Relaxed structures from a DFT study of these cases:
- solid Co(cod)(C5H5); molecular crystal, 4 formula units per primitive cell
- gaseous Co(cod)(C5H5); 4 formula units per primitive cell

They can include metastable forms, forms that only their symmetry keeps from distorting, and reference structures, such as a clean host or a free molecule. Many lattices were held, and may come from another functional.

The crystal (CoC13H17), relaxed in rev-vdW-DF2 with the lattice free:
{"group": "P2_1/c", "cell": {"a": 12.46, "b": 7.27, "c": 11.181, "beta": 102.72}, "sites": [["C", "4e", 0.05, 0.7409, 0.62], ["C", "4e", 0.06, 0.7118, 0.2472], ["C", "4e", 0.1226, 0.5924, 0.6153], ["C", "4e", 0.1359, 0.6641, 0.8213], ["C", "4e", 0.1766, 0.5463, 0.7393], ["C", "4e", 0.1986, 0.0861, 0.6645], ["C", "4e", 0.25, 0.06, 0.7903], ["C", "4e", 0.2612, 0.1417, 0.5683], ["C", "4e", 0.3358, 0.6795, 0.1181], ["C", "4e", 0.3564, 0.0073, 0.5652], ["C", "4e", 0.3729, 0.089, 0.8388], ["C", "4e", 0.3739, 0.7251, 0.2441], ["C", "4e", 0.4344, 0.5949, 0.3418], ["Co", "4e", 0.211, 0.682, 0.2057], ["H", "4e", 0.0017, 0.1894, 0.4581], ["H", "4e", 0.0167, 0.5996, 0.2808], ["H", "4e", 0.1117, 0.1278, 0.6448], ["H", "4e", 0.1371, 0.5264, 0.5328], ["H", "4e", 0.1592, 0.6627, 0.921], ["H", "4e", 0.1984, 0.0808, 0.857], ["H", "4e", 0.2033, 0.1426, 0.4782], ["H", "4e", 0.2374, 0.0624, 0.2653], ["H", "4e", 0.292, 0.2147, 0.0838], ["H", "4e", 0.3257, 0.7056, 0.5529], ["H", "4e", 0.366, 0.5105, 0.97], ["H", "4e", 0.3883, 0.1489, 0.9315], ["H", "4e", 0.3916, 0.629, 0.7651], ["H", "4e", 0.4047, 0.1903, 0.7814], ["H", "4e", 0.4354, 0.0637, 0.6166], ["H", "4e", 0.4394, 0.661, 0.4317], ["H", "4e", 0.4792, 0.0736, 0.1663]]}

A free molecule (13 C, 1 Co and 17 H atoms), relaxed in rev-vdW-DF2:
31
pbc="F F F"
H 0.64 -2.802 -0.318
H 2.321 -2.303 -0.464
H -1.613 -2.408 -1.597
H -2.538 -0.915 -1.393
H 1.153 -2.365 1.989
H 2.338 -1.125 1.557
H -2.704 -1.73 0.795
H -1.145 -2.543 0.757
H 1.687 -0.407 -1.725
H -0.575 -0.076 -2.451
H 0.585 0.241 2.415
H -1.717 0.209 1.722
H -0.373 2.322 -2.401
H 2.148 2.165 -1.444
H -2.067 2.646 -0.311
H 2.039 2.346 1.251
H -0.572 2.564 1.954
C 1.321 -1.948 -0.168
C -1.62 -1.432 -1.069
C 1.335 -1.509 1.306
C -1.662 -1.617 0.457
C 0.901 -0.789 -1.063
C -0.44 -0.578 -1.485
C 0.341 -0.392 1.552
C -1.024 -0.42 1.151
C -0.093 2.38 -1.351
C 1.252 2.302 -0.844
C -0.987 2.54 -0.256
C 1.195 2.39 0.566
C -0.192 2.507 0.935
Co 0.064 0.749 -0.067

A free molecule (13 C, 1 Co and 17 H atoms), relaxed in rev-vdW-DF2:
31
pbc="F F F"
H 0.64 -2.801 -0.317
H 2.326 -2.315 -0.439
H -1.581 -2.39 -1.627
H -2.508 -0.897 -1.429
H 1.133 -2.385 1.999
H 2.325 -1.145 1.589
H -2.714 -1.719 0.751
H -1.16 -2.545 0.733
H 1.727 -0.396 -1.683
H -0.526 -0.04 -2.439
H 0.561 0.206 2.448
H -1.725 0.197 1.72
H 1.25 2.074 -2.22
H 2.502 2.253 0.183
H -1.407 2.433 -1.829
H 0.574 2.567 2.065
H -1.822 2.721 0.825
C 1.326 -1.954 -0.152
C -1.596 -1.418 -1.093
C 1.324 -1.525 1.325
C -1.664 -1.612 0.432
C 0.927 -0.783 -1.041
C -0.408 -0.562 -1.481
C 0.33 -0.408 1.569
C -1.029 -0.427 1.148
C 0.77 2.25 -1.259
C 1.432 2.33 0.005
C -0.644 2.44 -1.055
C 0.416 2.507 0.99
C -0.86 2.595 0.333
Co 0.083 0.749 -0.051

A free molecule (13 C, 1 Co and 17 H atoms), relaxed in rev-vdW-DF2:
31
pbc="F F F"
H 0.841 0.899 -2.615
H 2.475 0.975 -1.966
H -1.475 2.022 -2.148
H -2.503 1.493 -0.81
H 1.413 -1.436 -2.627
H 2.481 -1.247 -1.231
H -2.529 -0.481 -2.067
H -0.918 -0.242 -2.731
H 1.66 1.787 0.099
H -0.65 2.377 0.399
H 0.662 -2.419 -0.237
H -1.65 -1.781 -0.3
H -1.792 1.122 2.598
H 0.817 1.862 2.571
H -1.886 -1.565 2.319
H 2.342 -0.378 2.397
H 0.65 -2.482 2.165
C 1.464 0.588 -1.76
C -1.537 1.301 -1.306
C 1.502 -0.944 -1.636
C -1.51 -0.153 -1.806
C 0.928 1.209 -0.477
C -0.441 1.549 -0.29
C 0.436 -1.442 -0.681
C -0.936 -1.072 -0.734
C -0.94 0.45 2.525
C 0.447 0.839 2.51
C -0.988 -0.956 2.385
C 1.256 -0.337 2.408
C 0.363 -1.441 2.297
Co 0.02 -0.097 0.748
